Relaxed structures from a DFT study of a Si vacancy near the interface of SiO2 on the polar faces of 4H-SiC

They can include metastable forms and reference structures, such as a clean host or a free molecule. Learned potentials proposed many of the starting structures, and made any amorphous part.

A periodic cell (C91H8O63Si119, charge +2), relaxed in r2SCAN:
281
Lattice="11.0972 0 0 -0.4268 11.089 0 -0.8096 0.6209 25.9901" pbc="T T T"
C 4.051 4.616 0.515
C 3.164 7.604 0.635
C 7.951 1.017 0.738
C 4.919 1.613 0.65
C 0.963 5.281 0.733
C 6.15 6.841 0.707
C 8.268 9.002 0.703
C 10.842 0.089 0.761
C 1.873 2.363 0.765
C 10.003 3.029 0.79
C 7.022 3.867 0.785
C 9.176 6.043 0.821
C 0.175 8.263 0.813
C 5.295 9.792 0.786
C 2.307 10.535 0.761
Si 3.616 2.879 1.226
Si 2.744 5.835 1.169
Si 6.583 2.149 1.339
Si 5.729 5.11 1.292
Si 7.844 7.297 1.347
Si 4.871 8.062 1.332
Si 1.888 8.793 1.342
Si 7.025 10.293 1.262
Si 1.449 0.639 1.369
Si 0.592 3.56 1.382
Si 8.728 4.293 1.383
Si -0.234 6.56 1.438
Si 9.975 9.477 1.365
Si 4.022 11.019 1.354
Si 9.625 1.34 1.486
C 2.736 5.826 3.141
C 6.582 2.123 3.238
C 3.607 2.879 3.165
C 5.722 5.091 3.211
C 7.871 7.289 3.246
C 4.875 8.048 3.23
C 1.895 8.777 3.245
C 7.026 10.278 3.198
C 4.023 11.009 3.242
C 1.46 0.649 3.259
C 9.592 1.365 3.332
C 0.602 3.593 3.278
C 8.722 4.33 3.272
C -0.237 6.544 3.305
C 9.994 9.499 3.257
Si 6.16 0.396 3.847
Si 3.177 1.157 3.845
Si 5.297 3.363 3.832
Si 2.33 4.107 3.816
Si 4.434 6.321 3.823
Si 6.592 8.536 3.846
Si 0.202 1.874 3.91
Si 8.286 2.605 3.872
Si 10.421 4.822 3.898
Si 7.434 5.568 3.856
Si 1.475 7.048 3.865
Si 9.574 7.787 3.878
Si 3.599 9.28 3.863
Si 0.613 10.007 3.871
Si 8.718 10.725 3.883
C 6.161 0.376 5.748
C 5.304 3.36 5.743
C 2.329 4.112 5.737
C 4.434 6.324 5.737
C 3.181 1.155 5.757
C 0.192 1.883 5.794
C 8.279 2.589 5.774
C 10.404 4.829 5.827
C 7.444 5.566 5.795
C 1.447 7.048 5.792
C 9.582 7.806 5.765
C 6.609 8.515 5.777
C 3.604 9.272 5.769
C 0.621 10.018 5.775
C 8.718 10.731 5.772
Si 5.708 5.095 6.346
Si 1.481 0.658 6.392
Si 9.576 1.362 6.358
Si 6.561 2.095 6.35
Si 3.601 2.877 6.374
Si 0.633 3.613 6.367
Si 8.692 4.292 6.375
Si 2.738 5.829 6.386
Si -0.284 6.576 6.407
Si 7.916 7.292 6.396
Si 4.888 8.039 6.377
Si 1.898 8.78 6.388
Si 10.014 9.529 6.384
Si 7.014 10.246 6.385
Si 4.027 10.999 6.382
C 9.562 1.368 8.235
C 6.568 2.084 8.236
C 0.617 3.65 8.248
C 5.735 5.115 8.23
C 1.482 0.679 8.288
C 3.606 2.889 8.279
C 2.709 5.848 8.289
C -0.443 6.589 8.344
C 8.067 7.221 8.333
C 4.93 8.035 8.276
C 1.907 8.781 8.282
C 10.022 9.556 8.277
C 7.018 10.247 8.281
C 4.032 11.002 8.284
Si 10.088 3.014 8.84
Si 6.908 3.798 8.802
Si 7.868 0.892 8.914
Si 4.859 1.635 8.94
Si 1.911 2.404 8.932
Si 4.005 4.61 8.927
Si 6.225 6.81 8.925
Si 3.202 7.558 8.93
Si 0.198 8.355 8.931
Si 8.335 9.085 8.931
Si 5.31 9.769 8.929
Si 2.331 10.523 8.923
Si -0.647 11.275 8.91
Si 0.988 5.364 8.952
C 9.279 6.579 8.987
C 9.193 6.234 10.439
C 7.002 3.875 10.625
C 10.049 3.121 10.664
C 7.88 0.938 10.81
C 1.909 2.431 10.827
C 4.043 4.625 10.821
C 1.058 5.36 10.832
C 6.169 6.848 10.794
C 3.197 7.584 10.829
C 0.206 8.336 10.796
C 8.305 9.083 10.8
C 5.313 9.799 10.828
C 2.333 10.547 10.805
C -0.664 11.303 10.792
C 4.884 1.67 10.858
Si 8.747 4.418 10.99
Si 1.479 0.697 11.421
Si 9.581 1.442 11.448
Si 6.613 2.178 11.434
Si 5.773 5.115 11.383
Si -0.229 6.599 11.38
Si 7.873 7.343 11.371
Si 1.913 8.828 11.437
Si 10.021 9.579 11.418
Si 3.606 2.919 11.512
Si 0.613 3.644 11.461
Si 2.777 5.864 11.472
Si 4.901 8.082 11.481
Si 7.016 10.304 11.452
Si 4.027 11.018 11.492
C 8.763 4.442 12.724
C 5.827 5.104 13.249
C 1.483 0.707 13.268
C 6.633 2.218 13.348
C -0.288 6.574 13.266
C 7.918 7.306 13.252
C 1.886 8.826 13.302
C 10.024 9.6 13.271
C 7.026 10.314 13.328
C 9.588 1.496 13.406
C 0.564 3.654 13.395
C 2.79 5.884 13.366
C 4.927 8.08 13.409
C 4.028 11.01 13.404
C 3.59 2.947 13.464
Si 8.367 2.939 13.803
Si 10.203 4.836 13.811
Si 7.643 5.481 13.757
Si 9.603 7.856 13.845
Si 4.566 6.324 13.931
Si 1.426 7.103 13.898
Si 0.627 10.078 13.903
Si 8.73 10.815 13.939
Si 6.178 0.466 13.968
Si 3.169 1.174 13.978
Si 0.231 1.903 13.999
Si 5.36 3.442 13.962
Si 6.669 8.56 13.963
Si 2.25 4.222 14.055
Si 3.565 9.243 14.053
C 8.721 4.438 15.067
H 1.219 7.154 15.34
O 4.822 6.178 15.546
O 9.547 7.974 15.469
O 0.672 10.244 15.541
O 6.066 0.496 15.573
O 2.956 1.056 15.602
O 5.544 3.65 15.583
O 7.008 8.579 15.582
O 8.739 10.549 15.563
O 0.431 1.689 15.65
O 1.972 4.5 15.658
O 3.329 8.96 15.657
Si 8.499 9.036 16.142
Si 1.531 0.575 16.244
H 8.691 4.443 16.154
Si 5.199 4.928 16.529
H 10.409 1.8 17.139
Si 2.396 5.146 17.105
O 2.446 6.763 17.069
Si 3.077 8.262 17.127
Si 6.229 0.771 17.153
O 7.456 1.804 17.316
O 3.878 4.571 17.38
O 6.282 5.301 17.654
O 8.773 8.976 17.701
O 1.649 0.437 17.837
O 4.888 1.463 17.755
O 4.541 8.192 17.788
O 6.09 10.408 17.825
O 10.011 1.528 17.975
O 2.077 9.122 18.06
O 1.505 4.597 18.333
Si 8.604 2.17 18.4
O 8.733 3.794 18.501
Si 5.589 9.083 18.627
O 8.964 6.497 18.688
Si 8.401 8 18.94
O 6.788 8.077 19.022
Si 1.476 10.341 18.953
Si 4.56 2.231 19.155
O 2.997 2.62 19.274
Si 5.895 5.057 19.258
O 5.497 3.501 19.399
Si 8.716 5.093 19.477
Si 1.884 3.715 19.661
H 4.838 5.951 19.721
O 0.065 10.034 19.66
O 8.142 1.473 19.787
O 4.876 9.588 19.968
O 7.242 5.25 20.131
O 0.53 3.005 20.197
O 2.516 10.678 20.166
O 4.97 1.187 20.308
O 9.047 8.604 20.275
O 9.811 4.88 20.638
Si 4.067 10.781 20.672
Si 10.088 9.708 20.825
O 2.434 4.666 20.884
Si 8.662 1.181 21.286
Si -0.516 3.611 21.294
O 9.247 11.001 21.316
O 9.518 2.49 21.734
O 1.05 6.712 21.761
O -0.242 9.036 22.087
O 7.351 0.939 22.229
Si 1.647 5.26 22.177
O 4.521 10.667 22.225
O 0.406 4.229 22.501
Si 0.183 7.644 22.76
Si 5.623 11.516 23.072
O 9.959 6.794 23.212
O 2.525 5.52 23.518
O 5.218 1.554 23.853
O 8.823 4.45 24.112
O 1.122 7.914 24.064
O 4.085 3.684 24.232
O 9.762 2.016 24.321
O 5.082 5.963 24.329
O 3.929 8.154 24.279
O 6.674 8.22 24.287
O 2.397 10.1 24.346
O 8.704 10.351 24.339
O 6.154 10.634 24.311
O -0.007 11.209 24.337
O 2.606 1.567 24.376
Si 9.588 5.867 24.471
Si 3.669 5.164 24.605
Si 4.061 2.186 24.748
Si 5.316 7.49 24.82
Si 2.434 8.541 24.765
Si 7.308 9.649 24.831
Si 1.492 11.296 24.9
Si 9.625 11.605 24.879
Si 8.791 3.105 25.041
O 7.442 2.118 25.334
O -0.1 5.641 25.297
O 8.553 6.754 25.368
H 0.977 3.002 25.659
H 6.242 4.48 25.679
H -0.649 8.827 25.707
H 4.454 10.421 25.682

A periodic cell (C91H8O63Si119, charge +2), relaxed in r2SCAN:
281
Lattice="11.0972 0 0 -0.4268 11.089 0 -0.8096 0.6209 25.9901" pbc="T T T"
C 4.07 4.638 0.502
C 3.183 7.631 0.627
C 7.97 1.043 0.745
C 4.943 1.64 0.653
C 0.982 5.306 0.729
C 6.17 6.866 0.703
C 8.286 9.031 0.706
C 10.858 0.116 0.773
C 1.892 2.388 0.765
C 10.021 3.054 0.794
C 7.045 3.893 0.784
C 9.195 6.071 0.82
C 0.194 8.295 0.81
C 5.315 9.821 0.788
C 2.328 10.567 0.762
Si 3.636 2.903 1.224
Si 2.766 5.858 1.155
Si 6.606 2.178 1.348
Si 5.746 5.133 1.281
Si 7.864 7.326 1.345
Si 4.891 8.089 1.326
Si 1.91 8.825 1.334
Si 7.044 10.322 1.269
Si 1.468 0.666 1.374
Si 0.611 3.585 1.38
Si 8.75 4.321 1.388
Si -0.214 6.591 1.429
Si 9.99 9.503 1.375
Si 4.045 11.049 1.357
Si 9.641 1.37 1.498
C 2.762 5.848 3.127
C 6.61 2.157 3.249
C 3.628 2.903 3.163
C 5.737 5.113 3.193
C 7.892 7.32 3.244
C 4.898 8.076 3.224
C 1.921 8.812 3.236
C 7.047 10.31 3.206
C 4.049 11.042 3.244
C 1.477 0.675 3.263
C 9.608 1.398 3.344
C 0.625 3.619 3.276
C 8.749 4.366 3.276
C -0.207 6.579 3.298
C 10.01 9.523 3.274
Si 3.196 1.183 3.848
Si 5.317 3.388 3.834
Si 2.352 4.13 3.812
Si 7.442 5.597 3.842
Si 4.462 6.345 3.81
Si 1.514 7.08 3.831
Si 6.613 8.568 3.845
Si 6.186 0.432 3.86
Si 0.219 1.901 3.917
Si 8.31 2.649 3.902
Si 10.454 4.857 3.889
Si 9.594 7.804 3.884
Si 3.627 9.314 3.855
Si 0.632 10.034 3.872
Si 8.735 10.759 3.9
C 5.316 3.378 5.745
C 2.349 4.132 5.735
C 7.433 5.595 5.738
C 4.465 6.348 5.723
C 6.192 0.417 5.763
C 3.194 1.174 5.76
C 0.208 1.909 5.799
C 8.312 2.67 5.81
C 10.449 4.877 5.816
C 1.52 7.088 5.756
C 9.6 7.803 5.815
C 6.628 8.546 5.775
C 3.635 9.309 5.758
C 0.634 10.035 5.776
C 8.737 10.768 5.79
Si 5.722 5.106 6.347
Si -0.173 6.602 6.319
Si 1.491 0.679 6.395
Si 9.587 1.416 6.391
Si 6.595 2.143 6.377
Si 3.616 2.892 6.379
Si 0.65 3.634 6.371
Si 8.715 4.419 6.401
Si 2.785 5.844 6.364
Si 7.886 7.276 6.392
Si 4.905 8.066 6.364
Si 1.936 8.82 6.37
Si 10.022 9.548 6.389
Si 7.035 10.272 6.403
Si 4.054 11.033 6.385
C 5.7 5.105 8.239
C 1.473 0.682 8.289
C 9.57 1.436 8.266
C 6.593 2.127 8.263
C 3.602 2.886 8.284
C 0.62 3.674 8.251
C 8.708 4.585 8.328
C 2.77 5.862 8.264
C 7.972 7.145 8.326
C 4.915 8.063 8.262
C 1.938 8.804 8.262
C 10.015 9.508 8.271
C 7.043 10.239 8.296
C 4.048 11.023 8.287
Si 7.882 0.907 8.928
Si 4.878 1.654 8.949
Si 1.904 2.412 8.935
Si 10.025 3.169 8.886
Si 6.936 3.861 8.861
Si 4.017 4.596 8.925
Si 1.111 5.349 8.902
Si 6.126 6.795 8.915
Si 3.212 7.575 8.919
Si 0.249 8.343 8.88
Si 8.321 8.988 8.936
Si 5.322 9.784 8.931
Si 2.34 10.544 8.92
Si -0.665 11.286 8.917
C 8.709 5.987 8.968
C 9.05 6.065 10.421
C 10.042 3.081 10.725
C 6.948 3.832 10.693
C 0.169 8.274 10.743
C 7.866 0.918 10.832
C 1.891 2.413 10.831
C 4.014 4.608 10.823
C 1.022 5.349 10.78
C 6.134 6.822 10.787
C 3.182 7.569 10.815
C 8.285 9.04 10.805
C 5.299 9.781 10.829
C 2.311 10.52 10.8
C -0.679 11.268 10.796
C 4.86 1.645 10.871
Si 8.703 4.314 11.077
Si -0.304 6.55 11.312
Si 1.46 0.674 11.419
Si 5.746 5.086 11.413
Si 7.845 7.306 11.368
Si 1.888 8.794 11.417
Si 9.996 9.544 11.395
Si 9.574 1.411 11.469
Si 6.581 2.148 11.467
Si 3.585 2.898 11.518
Si 0.586 3.614 11.465
Si 2.752 5.852 11.459
Si 4.883 8.066 11.48
Si 7.004 10.28 11.454
Si 4.006 10.994 11.492
C 8.718 4.372 12.796
C -0.338 6.531 13.209
C 7.885 7.265 13.25
C 1.461 0.679 13.266
C 5.791 5.08 13.278
C 1.851 8.792 13.282
C 10.005 9.557 13.252
C 7.005 10.279 13.332
C 9.569 1.455 13.432
C 6.603 2.178 13.387
C 0.546 3.633 13.401
C 2.753 5.858 13.351
C 4.899 8.053 13.407
C 4.002 10.977 13.404
C 3.564 2.921 13.469
Si 10.173 4.799 13.832
Si 7.611 5.444 13.795
Si 9.572 7.816 13.824
Si 8.338 2.89 13.867
Si 4.53 6.3 13.937
Si 1.377 7.066 13.861
Si 0.6 10.048 13.893
Si 8.712 10.775 13.939
Si 6.152 0.426 13.981
Si 3.147 1.144 13.977
Si 0.212 1.875 14.004
Si 5.329 3.411 13.984
Si 6.644 8.525 13.961
Si 3.534 9.213 14.043
Si 2.226 4.195 14.056
C 8.703 4.418 15.125
H 1.146 7.104 15.302
O 9.53 7.925 15.451
O 0.65 10.217 15.532
O 6.039 0.432 15.587
O 2.942 1.021 15.6
O 5.499 3.631 15.605
O 4.771 6.163 15.555
O 6.99 8.533 15.581
O 3.291 8.93 15.645
O 8.73 10.496 15.56
O 0.423 1.668 15.654
O 1.964 4.477 15.66
Si 8.485 8.983 16.134
Si 1.516 0.545 16.241
H 8.687 4.448 16.211
Si 5.166 4.919 16.541
H 10.407 1.794 17.138
Si 2.367 5.132 17.108
O 2.402 6.749 17.059
Si 3.054 8.239 17.121
Si 6.213 0.732 17.16
O 7.439 1.77 17.311
O 3.851 4.573 17.407
O 6.258 5.293 17.658
O 8.757 8.929 17.693
O 4.871 1.426 17.758
O 4.521 8.168 17.777
O 6.081 10.377 17.844
O 1.209 11.503 17.833
O 9.998 1.512 17.966
O 2.068 9.105 18.062
O 1.476 4.577 18.332
Si 8.589 2.147 18.391
O 8.712 3.77 18.498
Si 5.567 9.05 18.632
O 8.946 6.469 18.695
Si 8.382 7.97 18.944
O 6.768 8.048 19.032
Si 1.463 10.322 18.952
Si 4.545 2.205 19.151
O 2.984 2.601 19.267
Si 5.878 5.032 19.262
O 5.488 3.472 19.386
Si 8.699 5.064 19.481
O 0.046 10.016 19.646
Si 1.871 3.695 19.657
H 4.822 5.919 19.739
O 8.135 1.455 19.782
O 4.844 9.555 19.969
O 7.226 5.218 20.136
O 0.523 2.982 20.203
O 2.495 10.66 20.173
O 4.952 1.164 20.31
O 9.035 8.582 20.273
O 9.798 4.854 20.638
Si 4.05 10.758 20.675
Si 10.076 9.69 20.817
O 2.428 4.648 20.876
Si 8.657 1.164 21.28
Si -0.521 3.593 21.298
O 9.236 10.981 21.31
O 9.515 2.468 21.738
O 1.06 6.704 21.757
O -0.235 9.031 22.074
O 7.344 0.927 22.22
Si 1.648 5.247 22.172
O 4.518 10.65 22.226
O 0.403 4.222 22.498
Si 0.202 7.647 22.753
Si 5.618 11.509 23.066
O 9.976 6.803 23.21
O 2.534 5.504 23.508
O 5.218 1.551 23.844
O 1.151 7.929 24.049
O 8.832 4.471 24.115
O 4.14 3.705 24.233
O 9.779 2.042 24.331
O 5.092 5.994 24.317
O 3.951 8.191 24.274
O 6.699 8.241 24.288
O 2.406 10.13 24.342
O 8.718 10.381 24.343
O 6.161 10.645 24.313
O 0.007 11.238 24.344
O 2.619 1.605 24.382
Si 9.602 5.883 24.472
Si 3.689 5.179 24.594
Si 4.084 2.208 24.749
Si 5.334 7.518 24.815
Si 2.453 8.571 24.757
Si 7.325 9.673 24.833
Si 1.509 11.329 24.902
Si 9.64 11.632 24.888
Si 8.803 3.128 25.048
O 7.454 2.141 25.339
O -0.083 5.659 25.294
O 8.574 6.778 25.368
H 0.995 3.024 25.66
H 6.271 4.498 25.679
H -0.637 8.869 25.704
H 4.478 10.454 25.685

A periodic cell (C91H8O63Si119, charge +4), relaxed in r2SCAN:
281
Lattice="11.0972 0 0 -0.4268 11.089 0 -0.8096 0.6209 25.9901" pbc="T T T"
C 4.04 4.602 0.495
C 4.906 1.602 0.638
C 3.155 7.59 0.616
C 10.833 0.078 0.739
C 7.942 1.004 0.717
C 1.866 2.348 0.746
C 0.954 5.266 0.708
C 6.14 6.827 0.686
C 8.26 8.989 0.683
C 2.298 10.522 0.743
C 9.994 3.013 0.769
C 7.011 3.851 0.764
C 9.166 6.029 0.798
C 0.168 8.252 0.792
C 5.284 9.78 0.77
Si 2.736 5.821 1.137
Si 3.606 2.866 1.205
Si 7.016 10.282 1.23
Si 1.44 0.624 1.346
Si 6.571 2.134 1.314
Si 8.719 4.276 1.349
Si 5.716 5.096 1.26
Si 7.834 7.284 1.313
Si 4.86 8.048 1.304
Si 1.882 8.782 1.315
Si 9.966 9.467 1.335
Si 4.011 11.006 1.333
Si 0.584 3.544 1.35
Si -0.242 6.547 1.404
Si 9.617 1.326 1.461
C 2.729 5.808 3.123
C 1.451 0.633 3.245
C 6.572 2.108 3.224
C 3.597 2.863 3.153
C 8.713 4.313 3.249
C 5.709 5.073 3.189
C 7.859 7.276 3.225
C 4.862 8.032 3.213
C 1.887 8.765 3.228
C 9.987 9.489 3.236
C 7.016 10.267 3.179
C 4.014 10.994 3.23
C 9.584 1.349 3.316
C 0.597 3.574 3.256
C -0.242 6.53 3.283
Si 6.15 0.381 3.827
Si 3.168 1.141 3.827
Si 8.275 2.584 3.842
Si 5.287 3.345 3.811
Si 2.321 4.09 3.795
Si 10.417 4.799 3.847
Si 7.418 5.547 3.805
Si 4.426 6.303 3.799
Si 1.477 7.035 3.821
Si 9.567 7.779 3.827
Si 6.575 8.529 3.8
Si 3.59 9.267 3.843
Si 0.605 9.994 3.848
Si 0.194 1.856 3.889
Si 8.708 10.71 3.86
C 6.153 0.359 5.738
C 3.172 1.136 5.749
C 5.295 3.341 5.733
C 2.318 4.093 5.729
C 4.426 6.303 5.728
C 9.572 7.792 5.735
C 6.584 8.511 5.749
C 0.182 1.866 5.784
C 8.27 2.572 5.761
C 10.402 4.809 5.794
C 7.426 5.548 5.763
C 1.457 7.037 5.766
C 3.594 9.255 5.76
C 0.611 10.001 5.765
C 8.709 10.713 5.76
Si 9.569 1.345 6.345
Si 6.55 2.077 6.336
Si 8.686 4.281 6.298
Si 5.694 5.07 6.33
Si -0.267 6.555 6.262
Si 7.879 7.283 6.251
Si 1.474 0.642 6.379
Si 3.592 2.856 6.36
Si 0.626 3.59 6.352
Si 2.732 5.805 6.371
Si 4.87 8.019 6.361
Si 1.891 8.771 6.374
Si 10.007 9.521 6.366
Si 7.007 10.235 6.37
Si 4.019 10.982 6.369
C 9.549 1.345 8.229
C 6.558 2.056 8.229
C 0.588 3.634 8.247
C 5.741 5.088 8.228
C 1.472 0.663 8.283
C 3.597 2.871 8.272
C 2.694 5.83 8.284
C -0.459 6.586 8.302
C 8.072 7.21 8.29
C 4.926 8.011 8.27
C 1.896 8.761 8.279
C 10.015 9.54 8.277
C 7.012 10.216 8.276
C 4.026 10.978 8.279
C 9.301 6.68 8.455
Si 10.056 2.993 8.843
Si 6.908 3.76 8.807
Si 7.857 0.865 8.905
Si 4.847 1.612 8.936
Si 1.903 2.384 8.928
Si 3.993 4.585 8.926
Si 6.179 6.773 8.93
Si 3.191 7.54 8.935
Si 5.301 9.748 8.932
Si 2.325 10.51 8.922
Si -0.652 11.265 8.91
Si 1.001 5.315 8.96
Si 0.201 8.382 8.959
Si 8.342 9.107 8.959
C 6.954 3.802 10.648
C 10.047 3.04 10.688
C 7.868 0.896 10.809
C 1.901 2.414 10.82
C 4.029 4.61 10.817
C 1.033 5.354 10.837
C 6.186 6.829 10.795
C 3.194 7.571 10.833
C 0.192 8.296 10.815
C 8.302 9.038 10.818
C 5.304 9.779 10.832
C 2.321 10.524 10.804
C -0.667 11.263 10.797
C 4.861 1.64 10.862
Si 8.696 4.235 10.944
C 9.139 6.002 11.179
Si 1.476 0.679 11.424
Si 9.572 1.379 11.44
Si 6.584 2.117 11.426
Si 5.757 5.093 11.378
Si 10.019 9.548 11.439
Si 3.594 2.904 11.519
Si 0.61 3.621 11.459
Si 2.77 5.857 11.481
Si -0.22 6.588 11.505
Si 7.863 7.329 11.487
Si 4.898 8.07 11.495
Si 1.91 8.812 11.457
Si 7.001 10.269 11.468
Si 4.01 10.994 11.5
C 8.915 5.051 12.486
C 5.829 5.101 13.23
C 1.478 0.712 13.264
C 6.624 2.207 13.349
C 1.894 8.847 13.317
C 10.023 9.596 13.29
C 7.013 10.319 13.342
C 9.584 1.483 13.406
C 0.561 3.658 13.369
C 2.798 5.891 13.371
C -0.203 6.631 13.401
C 7.868 7.385 13.37
C 4.923 8.087 13.423
C 4.019 11.012 13.412
C 3.588 2.949 13.474
Si 10.255 4.887 13.749
Si 7.62 5.544 13.696
Si 8.306 2.715 13.934
Si 4.571 6.327 13.937
Si 9.605 7.874 13.926
Si 0.628 10.091 13.925
Si 6.156 0.439 13.984
Si 3.159 1.175 14.003
Si 0.246 1.915 14.006
Si 5.354 3.455 13.97
Si 1.484 7.142 13.98
Si 6.639 8.596 14.048
Si 8.723 10.787 13.955
Si 2.245 4.236 14.061
Si 3.563 9.251 14.072
C 8.703 4.343 14.816
H 1.366 7.228 15.423
O 4.845 6.168 15.542
O 9.519 8.01 15.541
O 6.074 0.511 15.581
O 2.941 1.051 15.62
O 0.444 1.732 15.627
O 5.608 3.661 15.575
O 1.945 4.534 15.649
O 0.647 10.271 15.555
O 8.734 10.579 15.575
O 6.967 8.661 15.664
O 3.34 8.966 15.668
H 8.66 4.279 15.908
Si 8.476 9.085 16.206
Si 1.491 0.61 16.265
Si 5.213 4.922 16.54
Si 2.403 5.146 17.109
O 2.488 6.76 17.112
Si 3.092 8.272 17.15
Si 6.295 0.783 17.165
O 7.606 1.735 17.242
O 3.877 4.53 17.34
O 6.285 5.298 17.666
O 4.998 1.55 17.755
O 4.56 8.214 17.79
O 8.772 9.04 17.757
O 6.11 10.424 17.847
O 1.62 0.461 17.859
O 10.072 1.525 18.053
O 2.076 9.143 18.051
O 1.511 4.585 18.324
Si 8.644 2.174 18.414
O 8.75 3.803 18.449
H -0.276 1.79 18.601
O 8.977 6.513 18.647
Si 5.604 9.093 18.645
Si 8.41 8.005 18.957
O 6.796 8.078 19.033
Si 1.47 10.345 18.961
Si 4.596 2.258 19.17
O 3.02 2.618 19.253
Si 5.916 5.089 19.286
Si 8.745 5.104 19.434
O 5.487 3.548 19.462
Si 1.909 3.709 19.651
H 4.874 6.007 19.733
O 0.056 10.042 19.663
O 8.053 1.542 19.791
O 4.876 9.592 19.977
O 7.287 5.264 20.12
O 0.544 2.97 20.158
O 2.512 10.686 20.166
O 4.977 1.185 20.301
O 9.062 8.569 20.304
O 9.857 4.871 20.575
Si 4.062 10.786 20.674
Si 10.075 9.71 20.828
O 2.433 4.665 20.87
Si 8.625 1.194 21.266
Si -0.505 3.601 21.263
O 9.206 11.008 21.258
O 9.524 2.486 21.695
O 1.038 6.719 21.742
O -0.25 9.057 22.098
O 7.341 0.946 22.238
Si 1.639 5.268 22.157
O 4.505 10.674 22.228
O 0.412 4.218 22.468
Si 0.171 7.649 22.744
Si 5.613 11.514 23.072
O 9.95 6.787 23.189
O 2.513 5.527 23.5
O 5.217 1.55 23.863
O 8.812 4.441 24.093
O 1.106 7.903 24.056
O 4.06 3.673 24.212
O 9.753 2.004 24.293
O 5.076 5.946 24.314
O 3.92 8.14 24.259
O 6.67 8.204 24.268
O 2.393 10.089 24.33
O 8.697 10.336 24.318
O 6.142 10.621 24.306
O -0.016 11.194 24.319
O 2.592 1.557 24.361
Si 9.581 5.857 24.444
Si 3.657 5.156 24.578
Si 4.044 2.178 24.732
Si 2.425 8.529 24.739
Si 5.309 7.476 24.792
Si 7.301 9.634 24.804
Si 9.616 11.593 24.849
Si 1.483 11.282 24.876
Si 8.783 3.092 25.013
O 7.438 2.102 25.318
O -0.109 5.619 25.275
O 8.554 6.749 25.35
H 0.975 2.982 25.639
H 6.228 4.461 25.658
H -0.653 8.817 25.686
H 4.44 10.408 25.665
